Relaxed structures: P21/c As2Se3(010) on R-3m KBiS2(10-14)

2 cells of As2Se3(010) on 3 of KBiS2(10-14), with [100] along [20-2-1]; the film is strained by +2.1% and +1.2% in the plane and −0.7% along its normal. The learned potential PET-MAD placed the film on the substrate, for up to three pairs of terminations. DFT then relaxed up to 6 Å on each side of the interface, with the rest of the substrate held and the rest of the film rigid, and the same atoms of each slab alone.

The interface (40 As, 21 Bi, 21 K, 42 S and 60 Se atoms), relaxed in r2SCAN+rVV10:
184
Lattice="0 8.7516 0 -12.3236 0 0 0 0 57.6" pbc="T T F"
K -12.32 5.927 6.939
K -8.212 5.927 6.939
K -4.104 5.927 6.939
S -10.271 8.368 7.042
S -6.163 8.368 7.042
S -2.055 8.368 7.042
Bi -8.219 1.424 7.234
Bi -4.111 1.424 7.234
Bi -0.003 1.424 7.234
S -10.269 3.549 7.289
S -6.161 3.549 7.289
S -2.053 3.549 7.289
S -12.321 1.493 9.841
S -8.214 1.493 9.841
S -4.106 1.493 9.841
Bi -10.268 3.572 9.963
Bi -6.16 3.572 9.963
Bi -2.052 3.572 9.963
K -10.266 7.834 10.095
K -6.158 7.834 10.095
K -2.05 7.834 10.095
S -12.322 5.46 10.184
S -8.214 5.46 10.184
S -4.106 5.46 10.184
S -10.27 3.449 12.942
S -6.162 3.449 12.942
S -2.054 3.449 12.942
K -8.216 1.039 13.085
K -4.108 1.039 13.085
K 0 1.039 13.085
Bi -8.216 5.415 13.085
Bi -4.108 5.415 13.085
Bi 0 5.415 13.085
S -10.27 7.381 13.229
S -6.162 7.381 13.229
S -2.054 7.381 13.229
S -8.216 5.377 15.932
S -4.108 5.377 15.932
S 0 5.377 15.932
K -10.27 2.967 16.075
K -6.162 2.967 16.075
K -2.054 2.967 16.075
Bi -10.27 7.343 16.075
Bi -6.162 7.343 16.075
Bi -2.054 7.343 16.075
S -8.216 0.557 16.218
S -4.108 0.557 16.218
S 0 0.557 16.218
S -10.27 7.305 18.922
S -6.162 7.305 18.922
S -2.054 7.305 18.922
Bi -8.216 0.519 19.065
Bi -4.108 0.519 19.065
Bi 0 0.519 19.065
K -8.216 4.895 19.065
K -4.108 4.895 19.065
K 0 4.895 19.065
S -10.27 2.486 19.208
S -6.162 2.486 19.208
S -2.054 2.486 19.208
S -8.21 0.469 21.965
S -4.117 0.473 21.957
S -0.003 0.459 21.965
K -6.166 6.822 22.005
Bi -6.167 2.383 22.14
K -10.276 6.843 22.095
K -2.05 6.838 22.058
Bi -10.271 2.344 22.166
Bi -2.055 2.347 22.153
S -12.318 4.418 22.328
S -8.245 4.421 22.301
S -4.093 4.421 22.277
S -6.163 2.437 24.82
S -2.039 2.354 24.84
S -10.288 2.35 24.858
Bi -0.009 4.411 24.942
Bi -8.176 4.493 24.933
Bi -4.153 4.507 24.908
S -6.168 6.318 25.005
S -10.296 6.284 25.149
S -2.032 6.293 25.08
K -8.161 0.07 25.216
K -4.165 0.077 25.168
K -0.004 8.721 25.362
Se -3.521 2.719 27.749
Se -8.814 2.716 27.849
Se -3.522 7.048 27.782
Se -8.807 7.049 27.878
As -1.756 1.202 28.439
As -1.753 5.533 28.416
As -10.581 1.193 28.544
As -10.578 5.527 28.511
Se -6.172 0.322 28.831
Se -6.174 4.742 28.807
Se -0.018 2.58 29.522
Se -0.014 6.937 29.468
As -4.451 3.36 29.893
As -4.435 7.704 29.924
As -7.855 3.39 29.963
As -7.867 7.733 29.991
Se -2.706 0.538 30.54
Se -2.702 4.899 30.55
Se -9.637 0.531 30.666
Se -9.637 4.895 30.674
Se -5.837 0.796 32.615
Se -5.837 5.172 32.615
Se -0.287 0.821 32.879
Se -0.287 5.197 32.879
As -7.536 2.344 33.47
As -7.536 6.72 33.47
As -10.946 2.384 33.679
Se -3.031 3.164 33.707
As -10.946 6.76 33.679
Se -3.031 7.54 33.707
As -4.782 0.188 34.706
Se -9.191 0.988 34.679
As -4.782 4.564 34.706
Se -9.191 5.364 34.679
As -1.377 0.153 34.912
As -1.377 4.529 34.912
Se -6.442 3.002 35.505
Se -6.442 7.378 35.505
Se -11.997 2.989 35.773
Se -11.997 7.365 35.773
Se -3.359 2.809 37.568
Se -3.359 7.185 37.568
Se -8.904 2.78 37.823
Se -8.904 7.156 37.823
As -1.662 1.26 38.422
As -1.662 5.636 38.422
As -10.569 1.22 38.626
As -10.569 5.596 38.626
Se -6.166 0.429 38.656
Se -6.166 4.805 38.656
Se -0.001 2.621 39.625
Se -0.001 6.997 39.625
As -4.413 3.408 39.662
As -4.413 7.784 39.662
As -7.822 3.443 39.862
As -7.822 7.819 39.862
Se -2.746 0.593 40.458
Se -2.746 4.969 40.458
Se -9.519 0.613 40.721
Se -9.519 4.989 40.721
Se -5.837 0.796 42.531
Se -5.837 5.172 42.531
Se -0.287 0.821 42.795
Se -0.287 5.197 42.795
As -7.536 2.344 43.386
As -7.536 6.72 43.386
As -10.946 2.384 43.595
Se -3.031 3.164 43.622
As -10.946 6.76 43.595
Se -3.031 7.54 43.622
As -4.782 0.188 44.621
Se -9.191 0.988 44.594
As -4.782 4.564 44.621
Se -9.191 5.364 44.594
As -1.377 0.153 44.828
As -1.377 4.529 44.828
Se -6.442 3.002 45.42
Se -6.442 7.378 45.42
Se -11.997 2.989 45.688
Se -11.997 7.365 45.688
Se -3.267 2.701 47.571
Se -3.267 7.077 47.571
Se -8.829 2.704 47.735
Se -8.829 7.08 47.735
As -1.571 1.15 48.434
As -1.571 5.526 48.434
As -10.494 1.127 48.553
As -10.494 5.503 48.553
Se -6.063 0.342 48.668
Se -6.063 4.718 48.668
Se -12.235 2.52 49.586
Se -12.235 6.896 49.586
As -4.312 3.318 49.651
As -4.312 7.694 49.651
As -7.772 3.335 49.788
As -7.772 7.711 49.788
Se -2.64 0.506 50.478
Se -2.64 4.882 50.478
Se -9.441 0.528 50.62
Se -9.441 4.904 50.62

The strained slab of P21/c As2Se3(010) alone (40 As and 60 Se atoms), relaxed in r2SCAN+rVV10:
100
Lattice="0 8.7516 0 -12.3236 0 0 0 0 36" pbc="T T F"
Se -3.383 2.81 6.536
Se -3.384 7.186 6.535
Se -8.871 2.786 6.684
Se -8.871 7.162 6.684
As -1.693 1.274 7.359
As -1.693 5.651 7.359
As -10.573 1.251 7.499
As -10.573 5.626 7.5
Se -6.15 0.433 7.555
Se -6.149 4.809 7.555
Se -12.31 2.636 8.518
Se -12.309 7.011 8.519
As -4.423 3.427 8.611
As -4.423 7.803 8.61
As -7.814 3.459 8.721
As -7.815 7.834 8.722
Se -2.746 0.617 9.404
Se -2.746 4.993 9.404
Se -9.538 0.609 9.572
Se -9.537 4.985 9.573
Se -5.934 0.963 11.466
Se -5.934 5.339 11.466
Se -0.383 0.988 11.73
Se -0.383 5.364 11.73
As -7.633 2.511 12.321
As -7.633 6.886 12.321
As -11.042 2.551 12.529
As -11.042 6.927 12.529
Se -3.127 3.331 12.557
Se -3.127 7.707 12.557
Se -9.287 1.155 13.529
Se -9.287 5.531 13.529
As -4.878 0.355 13.556
As -4.878 4.731 13.556
As -1.473 0.32 13.763
As -1.473 4.696 13.763
Se -6.539 3.169 14.355
Se -6.539 7.545 14.355
Se -12.093 3.156 14.623
Se -12.093 7.532 14.623
Se -3.455 2.976 16.419
Se -3.455 7.352 16.419
Se -9 2.947 16.673
Se -9 7.323 16.673
As -1.758 1.427 17.273
As -1.758 5.803 17.273
Se -6.262 0.596 17.506
As -10.665 1.387 17.477
Se -6.262 4.972 17.506
As -10.665 5.763 17.477
Se -0.097 2.788 18.476
As -4.509 3.575 18.512
Se -0.097 7.163 18.476
As -4.509 7.951 18.512
As -7.918 3.61 18.713
As -7.918 7.986 18.713
Se -2.843 0.76 19.309
Se -2.843 5.135 19.309
Se -9.615 0.78 19.572
Se -9.615 5.156 19.572
Se -5.934 0.963 21.381
Se -5.934 5.339 21.381
Se -0.383 0.988 21.646
Se -0.383 5.364 21.646
As -7.633 2.511 22.236
As -7.633 6.886 22.236
As -11.042 2.551 22.445
As -11.042 6.927 22.445
Se -3.127 3.331 22.473
Se -3.127 7.707 22.473
Se -9.287 1.155 23.445
Se -9.287 5.531 23.445
As -4.878 0.355 23.472
As -4.878 4.731 23.472
As -1.473 0.32 23.678
As -1.473 4.696 23.678
Se -6.539 3.169 24.271
Se -6.539 7.545 24.271
Se -12.093 3.156 24.539
Se -12.093 7.532 24.539
Se -3.363 2.868 26.422
Se -3.363 7.244 26.422
Se -8.925 2.871 26.585
Se -8.925 7.246 26.585
As -1.667 1.317 27.285
As -1.667 5.692 27.285
As -10.59 1.294 27.404
As -10.59 5.67 27.404
Se -6.159 0.509 27.518
Se -6.159 4.885 27.518
Se -0.008 2.687 28.437
Se -0.008 7.063 28.437
As -4.408 3.485 28.501
As -4.408 7.86 28.501
As -7.868 3.502 28.639
As -7.868 7.877 28.639
Se -2.736 0.673 29.328
Se -2.736 5.049 29.328
Se -9.537 0.695 29.471
Se -9.537 5.071 29.471
